Relaxed point defects in MnTaIr2 (P4/mmm)

Each is one defect in a periodic cell, named by the atoms that it adds and removes. Nearby atoms may have rearranged, and its site needn't be the most stable one. Unless it was free, the lattice is the bulk crystal's, which may come from another functional.

One Ta vacancy (Ir32Mn16Ta15, net moment 1.1 μB), relaxed in r2SCAN:
63
Lattice="-5.7635 -5.7635 7.2204 -5.7635 5.7635 7.2204 -23.0538 0 14.4408" pbc="T T T"
Ta -5.763 0 3.61
Ir -4.298 -1.415 5.374
Ir -4.298 1.415 5.374
Mn -8.645 -2.882 7.22
Mn -5.763 -2.799 7.178
Mn -5.763 0 7.22
Mn -5.763 2.799 7.178
Mn -8.645 2.882 7.22
Mn -11.527 0 7.252
Mn -8.563 0 7.263
Ir -7.184 -4.343 8.909
Ir -7.184 4.343 8.909
Ir -10.079 -1.448 8.967
Ir -10.079 1.448 8.967
Ir -10.062 -4.349 9.067
Ir -10.062 4.349 9.067
Ta -11.527 -2.813 10.831
Ta -17.29 0 10.831
Ta -14.34 0 10.831
Ta -11.527 0 10.831
Ta -8.714 0 10.831
Ta -11.527 2.813 10.831
Ir -12.992 -4.349 12.594
Ir -15.876 -1.465 12.594
Ir -15.876 1.465 12.594
Ir -12.992 4.349 12.594
Ir -12.975 -1.448 12.695
Ir -12.975 1.448 12.695
Ir -15.87 -4.343 12.753
Ir -15.87 4.343 12.753
Mn -20.172 -2.882 14.441
Mn -20.089 0 14.398
Mn -17.29 0 14.441
Mn -14.491 0 14.398
Mn -11.527 0 14.409
Mn -20.172 2.882 14.441
Mn -17.29 -2.799 14.484
Mn -17.29 2.799 14.484
Ir -21.634 -1.42 16.129
Ir -21.634 1.42 16.129
Ir -18.738 -4.316 16.187
Ir -18.738 4.316 16.187
Ir -21.639 -4.298 16.287
Ir -18.755 -1.415 16.287
Ir -18.755 1.415 16.287
Ir -21.639 4.298 16.287
Ta -25.931 -2.877 18.051
Ta -20.176 -2.877 18.051
Ta -23.054 -2.545 18.051
Ta -25.599 0 18.051
Ta -20.509 0 18.051
Ta -23.054 2.545 18.051
Ta -25.931 2.877 18.051
Ta -20.176 2.877 18.051
Ir -24.469 -4.298 19.815
Ir -24.469 4.298 19.815
Ir -27.37 -4.316 19.915
Ir -27.37 4.316 19.915
Ir -24.474 -1.42 19.973
Ir -24.474 1.42 19.973
Mn -26.018 0 21.704
Ir -30.232 -1.465 23.508
Ir -30.232 1.465 23.508

One Mn vacancy (Ir32Mn15Ta16, net moment 4.2 μB), relaxed in r2SCAN:
63
Lattice="-5.7635 -5.7635 7.2204 -5.7635 5.7635 7.2204 -23.0538 0 14.4408" pbc="T T T"
Ta -2.882 -2.882 3.61
Ta -5.763 0 3.61
Ta -2.921 0 3.615
Ta -2.882 2.882 3.61
Ir -7.199 -1.443 5.478
Ir -7.199 1.443 5.478
Mn -8.63 -2.897 7.22
Mn -5.763 -2.946 7.22
Mn -11.527 0 7.22
Mn -8.661 0 7.22
Mn -5.763 0 7.22
Mn -8.63 2.897 7.22
Mn -5.763 2.946 7.22
Ir -10.079 -1.447 8.994
Ir -7.199 -1.443 8.963
Ir -10.079 1.447 8.994
Ir -7.199 1.443 8.963
Ta -14.409 -2.882 10.831
Ta -11.527 -2.921 10.826
Ta -17.29 0 10.831
Ta -14.448 0 10.826
Ta -11.527 0 10.818
Ta -14.409 2.882 10.831
Ta -11.527 2.921 10.826
Ir -12.956 -1.429 12.647
Ir -10.097 -1.429 12.647
Ir -12.956 1.429 12.647
Ir -10.097 1.429 12.647
Ir -15.843 -4.316 12.667
Ir -18.734 -1.436 12.698
Ir -15.847 -1.436 12.698
Ir -18.734 1.436 12.698
Ir -15.847 1.436 12.698
Ir -15.843 4.316 12.667
Mn -20.188 -2.866 14.441
Mn -17.29 -2.898 14.441
Mn -20.237 0 14.441
Mn -17.29 0 14.441
Mn -14.344 0 14.441
Mn -20.188 2.866 14.441
Mn -17.29 2.898 14.441
Ir -18.738 -4.316 16.214
Ir -24.483 -1.429 16.234
Ir -21.624 -1.429 16.234
Ir -18.734 -1.436 16.183
Ir -15.847 -1.436 16.183
Ir -24.483 1.429 16.234
Ir -21.624 1.429 16.234
Ir -18.734 1.436 16.183
Ir -15.847 1.436 16.183
Ir -18.738 4.316 16.214
Ta -23.054 -2.921 18.056
Ta -23.054 0 18.064
Ta -20.133 0 18.056
Ta -23.054 2.921 18.056
Ir -27.381 -1.443 19.919
Ir -24.501 -1.447 19.888
Ir -27.381 1.443 19.919
Ir -24.501 1.447 19.888
Mn -25.92 0 21.661
Ir -27.381 -1.443 23.404
Ir -27.381 1.443 23.404
Ta -31.659 0 25.267

One Ir vacancy (Ir31Mn16Ta16), relaxed in r2SCAN:
63
Lattice="-5.7635 -5.7635 7.2204 -5.7635 5.7635 7.2204 -23.0538 0 14.4408" pbc="T T T"
Ta -5.745 -0.007 3.612
Ta -2.9 -0.007 3.611
Ir -7.217 -1.429 5.437
Mn -8.688 0.043 7.175
Mn -5.792 0.022 7.188
Mn -5.792 2.86 7.188
Ir -7.22 -1.426 8.933
Ir -7.219 4.307 8.935
Ir -7.242 -4.322 8.968
Ir -10.086 -1.432 8.975
Ir -10.086 1.441 9.004
Ir -7.213 1.441 8.975
Ta -11.508 -2.875 10.832
Ta -8.663 -2.875 10.832
Ta -14.402 0.018 10.832
Ta -11.531 -0.004 10.839
Ta -14.402 2.864 10.832
Ta -11.531 2.886 10.838
Ir -12.989 -4.323 12.625
Ir -15.85 -1.462 12.625
Ir -18.719 -1.453 12.658
Ir -12.98 -1.454 12.657
Ir -18.742 1.441 12.711
Ir -15.849 1.441 12.674
Ir -12.957 1.441 12.711
Mn -17.248 -5.721 14.395
Mn -17.247 -2.925 14.395
Mn -14.451 -2.924 14.395
Mn -17.268 -0.028 14.408
Mn -14.431 -0.029 14.408
Mn -17.268 2.91 14.408
Mn -14.431 2.91 14.408
Mn -23.021 0.032 14.493
Mn -20.205 0.033 14.493
Mn -20.204 2.849 14.493
Ir -18.722 -4.323 16.196
Ir -21.613 -1.479 16.189
Ir -18.716 -1.456 16.154
Ir -15.849 -1.45 16.196
Ir -18.693 1.441 16.189
Ir -15.849 1.441 16.176
Ir -18.716 4.338 16.155
Ta -23.081 -0.027 17.927
Ta -20.144 -0.028 17.927
Ta -23.082 2.91 17.927
Ta -20.145 2.909 17.927
Ta -23.061 -5.745 18.052
Ta -25.932 -2.878 18.059
Ta -23.06 -2.9 18.052
Ir -21.613 1.441 19.659
Ir -21.613 -1.42 19.846
Ir -24.474 1.441 19.846
Ir -27.376 -4.323 19.914
Ir -27.376 -1.451 19.931
Ir -24.482 -1.428 19.877
Ir -27.376 1.441 19.895
Ir -27.376 4.333 19.931
Mn -25.907 0.022 21.629
Mn -25.907 2.859 21.629
Mn -28.784 -2.915 21.713
Ir -27.377 -1.403 23.409
Ir -27.376 1.441 23.396
Ta -31.695 -0.004 25.279
